Relaxed structures: amorphous Si10Ge6Te49Se35

A learned potential made each cell by melting and quenching, and DFT then relaxed it at 0 K.

A cell of the glass, with its volume free (6 Ge, 35 Se, 10 Si and 49 Te atoms), relaxed in r2SCAN+rVV10:
100
Lattice="14.9773 0 0 0 14.9773 0 0 0 14.9773" pbc="T T T"
Se 5.026 14.688 0.026
Te 5.81 9.232 0.075
Se 14.223 11.204 0.202
Te 2.357 1.604 0.888
Te 7.192 12.837 0.917
Te 3.558 10.581 1.007
Te 2.457 5.898 1.092
Se 8.842 10.733 1.169
Te 6.94 2.118 1.281
Te 14.468 6.152 1.346
Te 11.471 6.27 1.342
Se 8.93 3.81 1.641
Te 5.743 6.071 1.986
Te 0.338 12.681 1.984
Te 11.591 0.864 2.436
Te 0.263 2.117 2.56
Te 14.968 8.434 2.922
Te 2.771 7.976 2.951
Te 8.023 6.984 3.339
Te 11.807 9.695 3.313
Te 3.467 14.113 3.279
Ge 9.766 2.444 3.393
Te 5.193 3.985 3.684
Te 6.671 9.397 3.694
Te 10.185 13.837 3.754
Te 13.338 13.057 3.91
Te 8.064 0.724 4.323
Te 11.32 7.17 4.329
Te 4.819 12.073 4.654
Te 1.333 3.285 4.899
Se 10.695 3.932 5.011
Te 14.238 5.163 5.072
Te 4.209 0.883 5.27
Te 2.646 10.596 5.372
Te 3.554 5.354 5.518
Te 13.254 10.657 5.473
Se 8.493 11.862 6.075
Te 6.659 9.945 6.374
Se 1.022 14.103 6.427
Se 5.177 7.034 6.934
Te 9.565 8.382 7.001
Se 13.938 1.666 7.062
Si 10.103 3.125 7.064
Se 1.423 7.714 7.206
Te 12.369 7.932 7.172
Si 3 14.849 7.248
Se 10.292 0.849 7.333
Se 7.951 3.825 7.327
Ge 13.532 3.995 7.317
Ge 2.735 11.235 7.893
Se 12.77 13.4 8.102
Si 3.476 7.724 8.261
Si 12.347 0.685 8.37
Se 2.833 1.85 8.406
Se 11.462 4.362 8.432
Si 0.067 13.362 8.398
Te 8.765 12.43 8.498
Se 3.995 13.193 8.485
Se 6.428 0.63 8.647
Se 0.457 11.123 8.655
Se 0.27 4.396 8.927
Si 0.877 6.576 9.145
Si 7.394 2.653 9.22
Se 4.059 9.728 9.201
Te 9.138 9.712 9.335
Si 4.691 1.637 9.724
Te 12.277 9.02 9.883
Se 2.997 6.295 10.006
Se 5.566 3.71 10.136
Se 0.833 14.49 10.224
Se 12.314 1.162 10.632
Se 9.049 2.115 10.587
Se 9.301 5.939 10.609
Te 14.696 7.946 10.883
Ge 13.768 14.403 11.421
Se 3.918 0.654 11.616
Te 7.017 6.885 11.6
Se 12.879 12.209 11.675
Te 10.165 4.1 12.153
Se 1.805 10.494 12.248
Se 5.24 11.627 12.273
Se 7.736 14.743 12.277
Te 0.036 3.094 12.431
Te 10.494 8.157 12.381
Se 8.864 11.311 12.452
Ge 5.8 0.875 13.086
Te 4.353 7.42 13.332
Ge 7.143 12.711 13.319
Te 12.18 5.748 13.559
Te 3.224 12.336 13.607
Se 14.349 14.715 13.725
Te 6.261 3.33 13.82
Te 1.856 8.483 13.773
Te 2.316 3.635 13.92
Si 13.126 12.779 13.887
Te 8.217 7.202 14.062
Se 11.712 9.678 14.111
Te 13.001 3.08 14.268
Si 10.122 11.305 14.38
Se 11.109 13.331 14.809

A cell of the glass, with its volume free (6 Ge, 35 Se, 10 Si and 49 Te atoms), relaxed in r2SCAN+rVV10:
100
Lattice="15.0366 0 0 0 15.0366 0 0 0 15.0366" pbc="T T T"
Te 3.436 7.529 0.007
Te 6.354 4.372 0.06
Te 13.918 2.651 0.345
Se 7.483 0.795 0.394
Te 10.342 5.697 0.484
Se 7.459 11.627 0.454
Te 0.852 6.029 0.978
Ge 5.741 10.053 1.006
Te 5.361 14.553 1.367
Te 3.451 1.658 1.613
Te 11.746 10.277 1.733
Se 10.889 1.834 1.924
Te 0.74 3.538 2.237
Te 3.471 10.709 2.202
Se 10.07 13.504 2.2
Ge 8.914 0.552 2.312
Se 15.003 7.908 2.546
Si 8.517 11.882 2.489
Te 13.601 14.258 2.601
Se 6.468 8.519 2.719
Te 8.323 4.276 2.808
Te 5.722 5.071 2.845
Te 13.751 11.487 3.098
Se 9.705 10.088 3.279
Te 1.208 14.363 3.571
Si 4.532 9.11 3.818
Si 6.105 14.294 3.843
Te 4.092 2.977 3.92
Se 12.03 5.542 4.042
Se 3.396 7.105 4.089
Se 6.917 12.168 4.082
Se 7.601 0.9 4.277
Si 1.221 7.734 4.45
Se 12.991 2.184 5.107
Te 4.142 14.359 5.314
Se 1.19 9.752 5.523
Si 11.713 3.986 5.708
Se 0.472 5.993 5.716
Si 13.233 6.404 5.778
Se 4.726 10.268 5.771
Se 12.619 8.592 5.936
Se 9.575 3.305 6.024
Te 0.55 13.264 6.034
Te 8.151 8.168 6.108
Te 12.114 13.468 6.207
Te 9.398 13.393 6.492
Ge 12.391 0.914 7.037
Te 3.304 3.545 7.133
Ge 5.811 8.622 7.103
Ge 14.565 9.235 7.149
Te 1.199 0.658 7.297
Se 4.136 6.892 7.33
Se 12.576 5.091 7.519
Te 5.921 2.778 7.661
Te 6.076 13.681 8.019
Te 10.337 2.069 8.237
Si 8.604 8.774 8.533
Se 14.337 11.072 8.642
Te 3.847 12.155 8.572
Se 14.137 1.211 8.683
Te 7.658 5.199 8.741
Se 0.178 7.611 8.761
Ge 9.541 12.554 8.922
Se 10.259 10.253 9.05
Se 6.496 9.488 9.202
Te 2.101 4.494 9.641
Se 9.486 6.984 9.599
Te 2.191 14.04 9.809
Te 3.795 6.785 9.853
Si 14.681 9.348 10.144
Se 11.564 13.134 10.123
Se 7.599 13.206 10.128
Te 5.006 2.042 10.203
Te 11.606 0.471 10.999
Te 6.161 5.518 11.029
Se 12.734 8.703 11.119
Te 7.393 1.604 11.459
Te 11.792 4.548 11.484
Se 14.171 3.56 11.637
Se 1.447 9.553 11.573
Te 3.448 12.225 11.839
Te 0.61 5.599 12.027
Se 13.896 12.163 12.211
Te 1.25 0.877 12.34
Te 9.378 8.745 12.439
Te 5.422 13.983 12.557
Se 7.905 3.888 12.663
Si 12.673 10.291 12.765
Te 3.838 1.229 13.123
Te 9.906 0.013 13.202
Si 0.415 10.826 13.213
Se 10.59 10.887 13.373
Te 3.954 5.162 13.717
Te 12.265 6.209 13.655
Se 5.298 9.085 13.931
Te 2.145 12.187 14.393
Te 10.037 2.49 14.549
Te 8.237 7.397 14.461
Se 14.079 9.51 14.471
Te 14.931 0.161 14.871

A cell of the glass, with its volume free (6 Ge, 35 Se, 10 Si and 49 Te atoms), relaxed in r2SCAN+rVV10:
100
Lattice="14.9412 0 0 0 14.9412 0 0 0 14.9412" pbc="T T T"
Se 0.304 8.13 0.073
Te 6.455 0.178 0.205
Te 10.644 14.477 0.235
Se 11.522 7.714 0.384
Te 6.112 5.879 0.668
Si 13.577 6.722 0.765
Si 14.488 9.954 1.241
Se 3.18 13.997 1.23
Se 9.904 4.978 1.331
Se 1.086 2.722 1.547
Si 14.107 3.949 1.645
Se 4.548 4.159 1.769
Se 1.56 10.737 1.967
Se 14.327 14.159 1.965
Se 9.962 10.761 2.079
Si 11.292 8.899 2.342
Se 6.565 9.149 2.255
Te 8.023 14.293 2.421
Ge 1.466 13.074 2.512
Se 12.69 2.425 2.604
Te 8.852 2.946 2.609
Si 14.685 1.33 2.781
Se 14 5.898 2.852
Se 3.21 7.481 2.952
Se 13.373 9.41 3.176
Te 4.364 1.186 3.296
Se 6.466 12.492 3.281
Si 4.151 5.481 3.629
Ge 8.522 9.512 3.556
Si 5.162 8.265 3.847
Se 10.091 7.718 3.875
Te 10.949 14.501 4.21
Se 6.06 6.309 4.626
Se 2.146 12.971 4.793
Ge 2.497 0.384 4.931
Se 0.336 1.419 4.961
Se 5.971 2.384 5.02
Te 10.055 3.856 4.981
Se 2.724 4.489 5.124
Se 4.36 9.899 5.235
Se 6.046 13.168 5.534
Te 13 13.442 5.715
Se 8.141 9.914 5.867
Te 9.187 0.577 6.114
Te 12.235 10.812 6.196
Si 6.157 10.994 6.211
Te 13.233 7.031 6.349
Ge 4.204 3.07 6.418
Te 7.919 4.406 6.746
Se 3.071 1.071 7.121
Se 0.598 9.827 7.317
Te 12.825 2.799 7.452
Te 9.173 13.004 7.527
Te 0.615 13.393 7.769
Te 11.832 5.288 7.985
Si 0.04 7.72 7.987
Se 1.924 6.404 8.149
Te 3.085 9.712 8.401
Te 3.233 12.49 8.415
Se 4.836 4.088 8.485
Se 6.638 0.506 8.623
Te 6.092 11.068 8.698
Te 0.243 2.464 8.946
Te 12.482 10.586 8.878
Te 10.673 14.936 8.866
Te 8.962 3.853 9.213
Te 9.364 7.909 9.182
Te 6.642 7.727 9.634
Ge 5.262 2.038 9.769
Te 9.982 11.159 9.985
Ge 8.376 1.317 10.23
Se 14.301 7.623 10.185
Te 14.853 14.298 10.271
Se 3.186 1.029 10.412
Si 1.567 6.983 10.35
Se 2.933 8.767 10.917
Te 11.127 13.443 11.215
Te 6.533 5.462 11.273
Te 14.562 3.627 11.373
Te 0.655 11.82 11.37
Te 7.889 13.27 11.624
Te 11.393 2.015 11.743
Te 10.374 7.976 11.718
Se 6.338 2.391 11.84
Te 1.988 5.071 11.912
Te 10.906 5.167 12.083
Te 5.104 13.052 12.23
Te 13.477 10.304 12.392
Te 3.376 1.674 12.906
Te 7.273 9.559 13.226
Se 1.116 0.502 13.345
Te 4.937 6.801 13.274
Te 8.87 11.772 13.753
Te 12.693 0.944 13.905
Te 8.769 5.038 13.934
Te 1.816 13.09 13.965
Te 5.081 11.019 14.078
Te 8.709 1.508 14.367
Se 13.606 4.779 14.518
Te 12.982 11.475 14.811

A cell of the glass, with its volume free (6 Ge, 35 Se, 10 Si and 49 Te atoms), relaxed in r2SCAN+rVV10:
100
Lattice="15.0326 0 0 0 15.0326 0 0 0 15.0326" pbc="T T T"
Te 6.379 13.437 0.467
Te 13.654 14.487 0.734
Te 13.666 7.412 0.826
Te 9.464 4.877 0.898
Si 2.74 11.381 1.01
Se 4.568 10.004 1.169
Se 12.274 10.588 1.298
Te 10.795 14.738 1.378
Ge 2.891 2.711 1.949
Te 2.826 5.339 1.893
Te 7.798 0.278 1.956
Te 9.641 8.361 1.969
Se 0.971 10.321 2.019
Te 9.655 11.2 1.988
Se 3.004 13.105 2.51
Se 0.87 1.797 2.788
Te 7.122 7.764 2.908
Se 4.92 2.029 2.981
Te 6.882 11.497 3.129
Se 12.537 2.975 3.172
Ge 10.52 4.259 3.219
Ge 10.99 1.194 3.584
Si 1.291 11.982 3.567
Se 14.623 13.541 3.707
Te 14.502 6.277 3.845
Se 9.029 2.541 4.041
Te 13.575 8.928 4.276
Te 12.517 12.272 4.399
Te 8.116 13.638 4.597
Se 10.642 5.998 4.869
Ge 1.413 1.805 5.096
Ge 4.682 3.147 5.059
Te 3.203 7.812 5.128
Te 7.428 9.568 5.153
Se 6.059 5.086 5.423
Te 4.012 10.405 5.502
Se 2.922 0.062 5.589
Se 2.489 3.902 5.573
Se 1.632 11.427 5.727
Te 10.567 0.487 6.101
Te 14.388 5.244 6.339
Se 14.415 1.591 6.355
Se 5.791 1.799 6.69
Te 11.66 4.59 6.671
Te 12.051 13.282 6.911
Te 13.437 9.114 6.998
Te 8.004 12.035 7.095
Si 6.345 3.923 7.362
Te 10.793 9.837 7.357
Te 5.497 13.227 7.367
Te 2.437 7.361 7.723
Se 9.277 7.772 7.752
Te 0.088 14.641 7.86
Se 8.542 4.166 7.969
Te 2.659 0.61 8.129
Te 3.994 11.423 8.75
Se 4.809 4.301 9.002
Te 4.728 6.843 9.147
Te 0.919 4.13 9.396
Se 7.434 0.908 9.532
Te 12.795 7.1 9.736
Te 0.398 11.493 9.668
Si 8.601 2.848 9.842
Se 10.836 2.381 10.246
Te 8.713 7.896 10.201
Se 10.814 15.023 10.274
Te 12.87 11.241 10.564
Te 0.106 6.341 10.911
Se 3.764 13.026 10.865
Te 1.435 1.986 11.057
Se 1.833 9.851 11.054
Si 8.686 14.823 11.123
Te 14.207 0.469 11.167
Te 7.898 12.483 11.273
Te 10.619 6.178 11.381
Se 7.691 4.087 11.551
Se 5.006 1.364 11.975
Si 3.223 11.312 12.201
Se 5.142 10.089 12.482
Si 6.959 2.306 12.766
Se 3.345 4.511 12.754
Te 12.982 4.612 12.961
Se 10.391 9.908 13.038
Te 12.794 12.732 12.96
Se 8.585 0.777 13.189
Te 14.251 8.985 13.591
Si 4.276 2.647 13.7
Te 13.75 1.433 13.837
Se 2.415 7.887 13.99
Se 2.312 12.388 14.021
Te 9.988 7.554 14.095
Si 12.338 10.528 14.084
Te 8.395 12.036 14.066
Si 4.484 8.83 14.242
Se 5.868 7.021 14.443
Te 11.271 3.056 14.499
Ge 3.713 5.977 14.553
Se 6.239 3.163 14.77
Te 14.909 5.169 14.917
Se 2.82 1.46 14.967

A cell of the glass, with its volume free (6 Ge, 35 Se, 10 Si and 49 Te atoms), relaxed in r2SCAN+rVV10:
100
Lattice="15.0401 0 0 0 15.0401 0 0 0 15.0401" pbc="T T T"
Te 0.743 10.335 0.001
Te 5.136 7.668 0.125
Se 9.561 8.922 0.417
Te 11.361 12.13 0.527
Te 7.249 9.694 1.15
Te 1.14 13.507 1.102
Se 2.522 2.47 1.223
Ge 0.893 4.197 1.236
Se 12.687 7.725 1.432
Se 13.755 3.392 1.748
Se 5.619 4.653 1.963
Se 4.242 10.998 2.053
Se 1.296 9.037 2.202
Te 7.967 12.514 2.24
Ge 10.655 8.363 2.486
Si 3.535 3.947 2.648
Se 1.997 5.61 2.791
Si 2.83 12.712 2.751
Se 7.213 1.371 2.886
Se 10.7 2.958 3.04
Ge 14.153 8.703 3.069
Si 5.698 12.276 3.303
Se 4.462 14.224 3.363
Se 9.336 6.681 3.542
Se 13.347 10.852 3.639
Si 6.175 3.25 3.685
Se 12.855 14.771 3.699
Si 8.847 2.271 4.188
Te 10.929 10.223 4.279
Si 11.668 1.5 4.515
Se 1.654 11.852 4.521
Se 1.399 0.79 4.657
Se 4.133 2.988 4.652
Te 7.91 8.471 4.674
Te 14.295 6.878 4.873
Te 3.633 7.861 4.901
Se 7.709 3.992 5.196
Si 14.283 0.502 5.34
Se 5.825 11.211 5.348
Se 9.772 0.738 5.578
Se 13.251 2.471 5.855
Ge 1.622 13.798 5.879
Te 1.164 8.492 6.163
Se 11.316 6.029 6.581
Te 6.821 13.213 6.677
Te 4.88 6.702 7.035
Se 14.563 13.966 6.999
Se 3.462 13.363 7.289
Te 13.334 9.585 7.406
Te 8.582 8.5 7.488
Se 11.043 12.823 7.469
Te 5.706 1.774 7.839
Te 2.627 4.294 8.103
Te 9.204 5.901 8.126
Ge 12.679 7.143 8.127
Se 14.755 5.995 8.172
Te 8.733 12.157 8.321
Te 11.543 0.09 8.49
Te 5.391 8.939 8.563
Te 0.712 2.34 8.707
Te 3.625 0.295 8.893
Te 2.574 9.341 9.033
Te 7.972 1.157 9.257
Te 13.869 4.125 9.703
Te 6.605 5.133 9.939
Te 14.122 10.583 9.942
Se 11.745 7.278 10.341
Te 2.513 5.694 10.466
Te 13.239 14.222 10.478
Te 5.612 12.097 10.645
Ge 7.939 3.171 10.946
Se 10.327 3.618 10.936
Te 2.932 11.472 10.854
Te 13.986 8.11 11.279
Te 10.559 10.682 11.354
Te 8.501 8.77 11.732
Te 3.481 3.769 12.181
Se 1.658 14.842 12.248
Te 11.097 14.687 12.255
Te 5.567 0.036 12.391
Te 6.033 6.533 12.512
Te 1.224 2.254 12.831
Te 14.537 12.227 12.786
Te 8.939 12.655 12.813
Te 6.772 10.781 12.969
Si 10.852 3.432 13.134
Se 12.92 2.441 13.199
Te 3.878 9.333 13.23
Si 7.568 3.167 13.341
Se 1.485 8.426 13.369
Te 12.658 10.421 13.683
Se 7.932 5.362 13.836
Te 3.269 13.97 14.087
Se 0.255 5.24 14.206
Te 5.524 2.125 14.306
Se 9.362 2.144 14.316
Se 11.421 5.352 14.289
Si 13.336 4.158 14.673
Te 6.743 13.702 14.701
Te 12.3 14.545 14.799

A cell of the glass, with its volume free (6 Ge, 35 Se, 10 Si and 49 Te atoms), relaxed in r2SCAN+rVV10:
100
Lattice="15.0103 0 0 0 15.0103 0 0 0 15.0103" pbc="T T T"
Te 7.662 13.031 0.382
Te 3.259 14.953 0.636
Te 5.631 1.423 0.679
Te 0.331 12.904 0.85
Te 2.366 8.828 0.894
Ge 12.315 6.328 1.008
Te 7.539 8.754 1.066
Ge 10.163 13.425 1.086
Te 2.123 4.053 1.465
Se 11.312 11.369 1.544
Te 14.826 2.558 1.907
Se 5.515 5.262 1.882
Se 14.439 6.537 2.032
Ge 4.509 3.195 2.233
Ge 1.448 10.898 2.188
Se 11.132 5.65 2.982
Te 14.148 14.126 3.083
Se 10.014 14.15 3.374
Te 14.518 9.809 3.455
Si 10.474 11.925 3.587
Si 13.295 5.563 3.781
Se 4.488 8.391 3.846
Te 3.439 11.671 3.792
Se 8.222 2.711 3.875
Se 8.589 10.669 3.896
Se 2.846 14.18 4.127
Se 14.109 3.479 4.283
Se 4.327 2.769 4.589
Ge 13.961 12.028 4.571
Se 1.829 5.938 4.686
Se 7.684 6.852 4.775
Si 6.426 2.041 5.151
Se 6.448 14.764 5.319
Se 11.792 11.405 5.359
Si 3.092 7.642 5.515
Si 5.947 8.037 5.6
Se 13.366 6.824 5.7
Si 4.25 14.427 5.942
Si 8.993 3.229 5.987
Se 10.592 1.61 6.301
Ge 8.686 10.469 6.257
Se 10.329 5.061 6.382
Si 0.387 6.074 6.464
Se 1.82 9.25 6.461
Si 8.939 6.868 6.689
Se 6.402 9.99 6.704
Se 0.052 12.374 6.659
Se 10.279 8.707 6.828
Se 4.625 6.846 7.023
Se 7.008 3.14 7.104
Se 4.004 12.557 7.237
Se 3.465 0.973 7.446
Se 0.275 4.031 7.491
Te 9.496 12.578 7.574
Te 13.12 13.746 7.655
Se 1.185 7.522 8.076
Te 11.523 2.406 8.555
Se 7.661 6.706 8.588
Si 3.359 14.111 8.791
Te 14.774 0.536 9.004
Te 7.253 13.127 9.245
Te 13.947 9.852 9.406
Se 3.668 10.509 9.72
Te 8.09 0.757 9.847
Se 1.343 13.704 9.816
Te 0.296 5.04 9.872
Te 12.627 5.915 9.866
Te 6.185 9.964 10.019
Te 10.834 0.276 10.144
Te 9.788 9.904 10.079
Te 5.482 4.493 10.226
Te 9.406 7.117 10.417
Te 2.35 2.533 10.573
Te 13.052 12.188 10.664
Se 4.637 14.016 10.705
Te 4.996 1.645 11.004
Te 4.44 6.837 11.286
Te 12.999 8.194 11.482
Te 7.836 4.112 11.699
Te 2.363 9.806 11.847
Te 6.62 11.238 12.444
Te 13.274 2.79 12.669
Te 9.723 10.711 12.71
Se 10.461 4.823 12.982
Te 7.705 14.542 12.964
Te 12.605 10.98 13.116
Te 2.2 12.222 13.112
Te 2.165 3.066 13.316
Se 0.925 6.108 13.463
Te 3.607 5.913 13.734
Te 0.119 1.134 13.834
Te 9.271 1.493 14.03
Te 0.248 8.563 14.022
Te 5.584 9.365 14.291
Te 6.561 4.655 14.376
Te 11.482 14.884 14.415
Te 8.928 6.616 14.715
Se 11.368 7.983 14.71
Te 11.903 3.86 14.861
Te 4.355 12.468 14.979
